Relaxed structures: P-3m1 SrMg2N2(0001) on Cmcm DyCl3(001)

10 cells of SrMg2N2(0001) on 5 of DyCl3(001), with [1-100] along [1-10]; the film is strained by +0.8% and −1.7% in the plane and +0.4% along its normal. The learned potential PET-MAD placed the film on the substrate, for up to three pairs of terminations. DFT then relaxed up to 6 Å on each side of the interface, with the rest of the substrate held and the rest of the film rigid, and the same atoms of each slab alone.

The interface (75 Cl, 25 Dy, 60 Mg, 60 N and 30 Sr atoms), relaxed in r2SCAN+rVV10:
250
Lattice="-1.8885 5.8993 0 -16.9961 -5.8993 0 0 0 53.76" pbc="T T F"
Cl -15.11 -2.031 6.778
Cl -11.333 -2.031 6.778
Cl -7.556 -2.031 6.778
Cl -5.668 3.868 6.778
Cl -1.891 3.868 6.778
Cl -15.109 -4.896 8.318
Cl -13.221 1.003 8.318
Cl -9.444 1.003 8.318
Cl -5.667 1.003 8.318
Cl -1.89 1.003 8.318
Dy -17 -2.992 8.453
Dy -13.223 -2.992 8.453
Dy -9.446 -2.992 8.453
Dy -7.557 2.907 8.453
Dy -3.78 2.907 8.453
Cl -15.11 -1.721 9.995
Cl -11.333 -1.721 9.995
Cl -7.556 -1.72 9.995
Cl -5.667 4.179 9.995
Cl -1.89 4.179 9.995
Cl -16.995 -4.163 11.111
Cl -13.218 -4.163 11.111
Cl -11.329 1.736 11.111
Cl -7.552 1.736 11.111
Cl -3.776 1.736 11.111
Dy -15.108 -2.869 12.678
Dy -11.331 -2.869 12.678
Cl -16.996 -1.013 12.678
Cl -13.219 -1.013 12.678
Cl -9.442 -1.013 12.678
Cl -5.665 -1.013 12.678
Dy -9.442 3.03 12.678
Dy -5.665 3.03 12.678
Dy -1.889 3.03 12.678
Cl -3.777 4.886 12.678
Cl -16.996 -4.157 14.23
Cl -13.219 -4.157 14.23
Cl -11.331 1.742 14.23
Cl -7.554 1.742 14.23
Cl -3.777 1.742 14.23
Cl -15.108 -1.742 15.357
Cl -11.331 -1.742 15.357
Cl -7.554 -1.742 15.357
Cl -5.665 4.157 15.357
Cl -1.889 4.157 15.357
Cl -15.108 -4.886 16.91
Dy -16.996 -3.03 16.91
Dy -13.219 -3.03 16.91
Dy -9.442 -3.03 16.91
Cl -13.219 1.013 16.91
Cl -9.442 1.013 16.91
Cl -5.665 1.013 16.91
Cl -1.889 1.013 16.91
Dy -7.554 2.869 16.91
Dy -3.777 2.869 16.91
Cl -15.108 -1.742 18.462
Cl -11.331 -1.742 18.462
Cl -7.554 -1.742 18.462
Cl -5.665 4.157 18.462
Cl -1.889 4.157 18.462
Cl -16.996 -4.157 19.589
Cl -13.219 -4.157 19.589
Cl -11.331 1.742 19.589
Cl -7.554 1.742 19.589
Cl -3.777 1.742 19.589
Dy -15.108 -2.869 21.141
Dy -11.331 -2.869 21.141
Cl -16.996 -1.013 21.141
Cl -13.219 -1.013 21.141
Cl -9.442 -1.013 21.141
Cl -5.665 -1.013 21.141
Dy -9.442 3.03 21.141
Dy -5.665 3.03 21.141
Dy -1.889 3.03 21.141
Cl -3.777 4.886 21.141
Cl -16.996 -4.175 22.723
Cl -13.217 -4.174 22.718
Cl -11.327 1.73 22.727
Cl -7.555 1.737 22.733
Cl -3.777 1.725 22.723
Cl -15.103 -1.703 23.769
Cl -11.328 -1.694 23.791
Cl -7.556 -1.697 23.777
Cl -5.659 4.211 23.776
Cl -1.881 4.199 23.767
Dy -16.986 -2.973 25.293
Dy -13.226 -2.991 25.282
Dy -9.449 -2.975 25.297
Dy -3.759 2.926 25.281
Dy -7.543 2.959 25.296
Cl -13.211 1.017 25.516
Cl -5.673 1.045 25.538
Cl -15.105 -4.877 25.554
Cl -1.882 1.034 25.558
Cl -9.428 1.062 25.578
Cl -15.114 -1.929 26.949
Cl -7.583 -1.848 26.941
Cl -1.842 4.026 26.929
Cl -11.385 -1.974 26.982
Cl -5.575 3.991 26.955
Mg -18.002 -1.652 29.536
Mg -14.569 -0.494 29.546
Mg -15.315 -4.015 29.566
Mg -11.897 -2.83 29.565
Mg -8.502 -1.653 29.585
Mg -5.14 -0.468 29.598
Mg -11.152 0.688 29.604
Mg -1.742 0.704 29.568
Mg -7.781 1.881 29.643
Mg -4.418 3.089 29.59
N -3.761 1.115 30.148
N -17.345 -3.623 30.155
N -13.923 -2.452 30.218
N -10.517 -1.262 30.246
N -16.593 -0.091 30.166
N -7.141 -0.073 30.223
N -13.181 1.083 30.156
N -9.796 2.266 30.219
N -3.02 4.646 30.227
N -6.421 3.463 30.263
Sr -16.709 -5.588 31.92
Sr -13.3 -4.41 31.915
Sr -9.906 -3.224 31.935
Sr -15.952 -2.044 31.911
Sr -12.555 -0.877 31.928
Sr -3.119 -0.857 31.947
Sr -2.356 2.686 31.919
Sr -6.518 -2.037 31.96
Sr -9.157 0.305 31.96
Sr -5.754 1.503 31.959
N -15.306 -4 33.727
N -11.906 -2.822 33.735
N -17.95 -1.639 33.726
N -8.508 -1.639 33.748
N -14.55 -0.461 33.732
N -5.109 -0.454 33.745
N -11.15 0.721 33.743
N -1.71 0.724 33.732
N -7.75 1.903 33.746
N -4.352 3.083 33.734
Mg -17.331 -3.612 34.281
Mg -13.934 -2.436 34.28
Mg -10.537 -1.255 34.291
Mg -16.575 -0.073 34.28
Mg -7.134 -0.07 34.299
Mg -13.178 1.105 34.286
Mg -3.731 1.112 34.293
Mg -9.78 2.287 34.295
Mg -6.379 3.47 34.293
Mg -2.977 4.648 34.284
Mg -15.299 -3.994 35.957
Mg -11.9 -2.814 35.957
Mg -17.943 -1.634 35.957
Mg -8.501 -1.634 35.957
Mg -14.544 -0.455 35.957
Mg -5.102 -0.455 35.957
Mg -11.145 0.725 35.957
Mg -1.702 0.725 35.957
Mg -7.745 1.905 35.957
Mg -4.346 3.085 35.957
N -17.325 -3.608 36.52
N -13.926 -2.428 36.52
N -10.526 -1.248 36.52
N -16.57 -0.068 36.52
N -7.127 -0.068 36.52
N -13.17 1.112 36.52
N -3.728 1.112 36.52
N -9.771 2.291 36.52
N -6.372 3.471 36.52
N -2.973 4.651 36.52
Sr -16.691 -5.571 38.306
Sr -13.292 -4.392 38.306
Sr -9.893 -3.212 38.306
Sr -15.936 -2.032 38.306
Sr -6.493 -2.032 38.306
Sr -12.536 -0.852 38.306
Sr -3.094 -0.852 38.306
Sr -9.137 0.328 38.306
Sr -5.738 1.508 38.306
Sr -2.339 2.688 38.306
N -15.303 -3.996 40.09
N -11.904 -2.816 40.09
N -17.947 -1.636 40.09
N -8.505 -1.636 40.09
N -14.548 -0.456 40.09
N -5.105 -0.456 40.09
N -11.148 0.724 40.09
N -1.706 0.724 40.09
N -7.749 1.903 40.09
N -4.35 3.083 40.09
Mg -17.328 -3.609 40.652
Mg -13.929 -2.429 40.652
Mg -10.53 -1.25 40.652
Mg -16.573 -0.07 40.652
Mg -7.131 -0.07 40.652
Mg -13.174 1.11 40.652
Mg -3.732 1.11 40.652
Mg -9.775 2.29 40.652
Mg -6.375 3.47 40.652
Mg -2.976 4.65 40.652
Mg -15.299 -3.994 42.315
Mg -11.9 -2.814 42.315
Mg -17.943 -1.634 42.315
Mg -8.501 -1.634 42.315
Mg -14.544 -0.455 42.315
Mg -5.102 -0.455 42.315
Mg -11.145 0.725 42.315
Mg -1.702 0.725 42.315
Mg -7.745 1.905 42.315
Mg -4.346 3.085 42.315
N -17.326 -3.607 42.864
N -13.926 -2.427 42.864
N -10.527 -1.247 42.864
N -16.57 -0.067 42.864
N -7.128 -0.067 42.864
N -13.171 1.113 42.864
N -3.729 1.113 42.864
N -9.772 2.293 42.864
N -6.373 3.473 42.864
N -2.973 4.652 42.864
Sr -16.689 -5.57 44.662
Sr -13.29 -4.391 44.662
Sr -9.891 -3.211 44.662
Sr -15.934 -2.031 44.662
Sr -6.492 -2.031 44.662
Sr -12.535 -0.851 44.662
Sr -3.092 -0.851 44.662
Sr -9.135 0.329 44.662
Sr -5.736 1.509 44.662
Sr -2.337 2.688 44.662
N -15.289 -3.984 46.432
N -11.89 -2.805 46.432
N -17.933 -1.625 46.432
N -8.491 -1.625 46.432
N -14.534 -0.445 46.432
N -5.092 -0.445 46.432
N -11.135 0.735 46.432
N -1.692 0.735 46.432
N -7.736 1.915 46.432
N -4.336 3.095 46.432
Mg -17.307 -3.594 47.021
Mg -13.908 -2.414 47.021
Mg -10.509 -1.234 47.021
Mg -16.552 -0.055 47.021
Mg -7.109 -0.054 47.021
Mg -13.152 1.125 47.021
Mg -3.71 1.125 47.021
Mg -9.753 2.305 47.021
Mg -6.354 3.485 47.021
Mg -2.955 4.665 47.021

The strained slab of P-3m1 SrMg2N2(0001) alone (60 Mg, 60 N and 30 Sr atoms), relaxed in r2SCAN+rVV10:
150
Lattice="-1.8885 5.8993 0 -16.9961 -5.8993 0 0 0 30.72" pbc="T T F"
Mg -11.169 0.706 6.65
Mg -4.37 3.066 6.65
Mg -15.323 -4.013 6.65
Mg -11.924 -2.834 6.65
Mg -17.966 -1.653 6.65
Mg -8.524 -1.654 6.65
Mg -14.568 -0.474 6.65
Mg -5.125 -0.474 6.65
Mg -1.726 0.706 6.65
Mg -7.769 1.886 6.65
N -17.34 -3.621 7.243
N -13.94 -2.441 7.243
N -10.541 -1.261 7.243
N -16.584 -0.081 7.243
N -7.142 -0.081 7.243
N -13.185 1.098 7.243
N -3.743 1.099 7.243
N -9.786 2.278 7.242
N -6.387 3.458 7.243
N -2.987 4.638 7.243
Sr -16.699 -5.58 9.005
Sr -13.3 -4.4 9.004
Sr -9.901 -3.22 9.004
Sr -15.944 -2.041 9.004
Sr -6.501 -2.04 9.006
Sr -12.545 -0.861 9.004
Sr -3.102 -0.861 9.005
Sr -9.146 0.319 9.003
Sr -5.747 1.499 9.004
Sr -2.347 2.679 9.003
N -15.299 -3.995 10.786
N -11.899 -2.816 10.786
N -17.942 -1.636 10.786
N -8.5 -1.636 10.786
N -14.543 -0.456 10.786
N -5.101 -0.456 10.786
N -11.144 0.724 10.786
N -1.702 0.724 10.786
N -7.745 1.904 10.786
N -4.346 3.084 10.786
Mg -17.323 -3.608 11.348
Mg -13.923 -2.428 11.348
Mg -10.524 -1.248 11.348
Mg -16.567 -0.068 11.348
Mg -7.125 -0.068 11.348
Mg -13.168 1.111 11.348
Mg -3.726 1.112 11.348
Mg -9.769 2.291 11.348
Mg -6.369 3.471 11.349
Mg -2.97 4.651 11.348
Mg -15.29 -3.99 13.012
Mg -11.891 -2.81 13.012
Mg -17.934 -1.63 13.012
Mg -8.492 -1.631 13.012
Mg -14.535 -0.451 13.012
Mg -5.093 -0.451 13.012
Mg -11.136 0.729 13.012
Mg -1.693 0.729 13.012
Mg -7.737 1.909 13.012
Mg -4.337 3.089 13.012
N -17.316 -3.604 13.575
N -13.917 -2.424 13.575
N -10.518 -1.244 13.575
N -16.561 -0.064 13.575
N -7.118 -0.064 13.575
N -13.161 1.115 13.575
N -3.719 1.116 13.575
N -9.762 2.295 13.575
N -6.363 3.475 13.575
N -2.964 4.655 13.575
Sr -16.682 -5.568 15.361
Sr -13.283 -4.388 15.361
Sr -9.884 -3.208 15.361
Sr -15.927 -2.028 15.361
Sr -6.484 -2.028 15.361
Sr -12.528 -0.848 15.361
Sr -3.085 -0.848 15.361
Sr -9.128 0.332 15.361
Sr -5.729 1.511 15.361
Sr -2.33 2.691 15.361
N -15.294 -3.992 17.145
N -11.895 -2.812 17.145
N -17.938 -1.633 17.145
N -8.496 -1.632 17.145
N -14.539 -0.453 17.145
N -5.096 -0.453 17.145
N -11.139 0.727 17.145
N -1.697 0.727 17.145
N -7.74 1.907 17.145
N -4.341 3.087 17.145
Mg -17.32 -3.605 17.708
Mg -13.92 -2.426 17.708
Mg -10.521 -1.246 17.708
Mg -16.564 -0.066 17.708
Mg -7.122 -0.066 17.708
Mg -13.165 1.114 17.708
Mg -3.723 1.114 17.708
Mg -9.766 2.294 17.708
Mg -6.367 3.474 17.708
Mg -2.967 4.654 17.708
Mg -15.29 -3.99 19.37
Mg -11.891 -2.81 19.37
Mg -17.934 -1.63 19.37
Mg -8.492 -1.631 19.37
Mg -14.535 -0.451 19.37
Mg -5.093 -0.451 19.37
Mg -11.136 0.729 19.37
Mg -1.693 0.729 19.37
Mg -7.737 1.909 19.37
Mg -4.337 3.089 19.37
N -17.317 -3.603 19.919
N -13.918 -2.423 19.919
N -10.518 -1.243 19.919
N -16.561 -0.063 19.919
N -7.119 -0.063 19.919
N -13.162 1.117 19.919
N -3.72 1.117 19.919
N -9.763 2.297 19.919
N -6.364 3.477 19.919
N -2.964 4.656 19.919
Sr -16.68 -5.567 21.717
Sr -13.281 -4.387 21.717
Sr -9.882 -3.207 21.717
Sr -15.925 -2.027 21.717
Sr -6.483 -2.027 21.717
Sr -12.526 -0.847 21.717
Sr -3.083 -0.847 21.717
Sr -9.126 0.333 21.717
Sr -5.727 1.512 21.717
Sr -2.328 2.692 21.717
N -15.28 -3.981 23.488
N -11.881 -2.801 23.488
N -17.924 -1.621 23.488
N -8.482 -1.621 23.488
N -14.525 -0.441 23.488
N -5.083 -0.441 23.488
N -11.126 0.739 23.488
N -1.684 0.739 23.488
N -7.727 1.919 23.488
N -4.327 3.098 23.488
Mg -17.298 -3.59 24.077
Mg -13.899 -2.41 24.077
Mg -10.5 -1.231 24.077
Mg -16.543 -0.051 24.077
Mg -7.1 -0.051 24.077
Mg -13.144 1.129 24.077
Mg -3.701 1.129 24.077
Mg -9.744 2.309 24.077
Mg -6.345 3.489 24.077
Mg -2.946 4.669 24.077
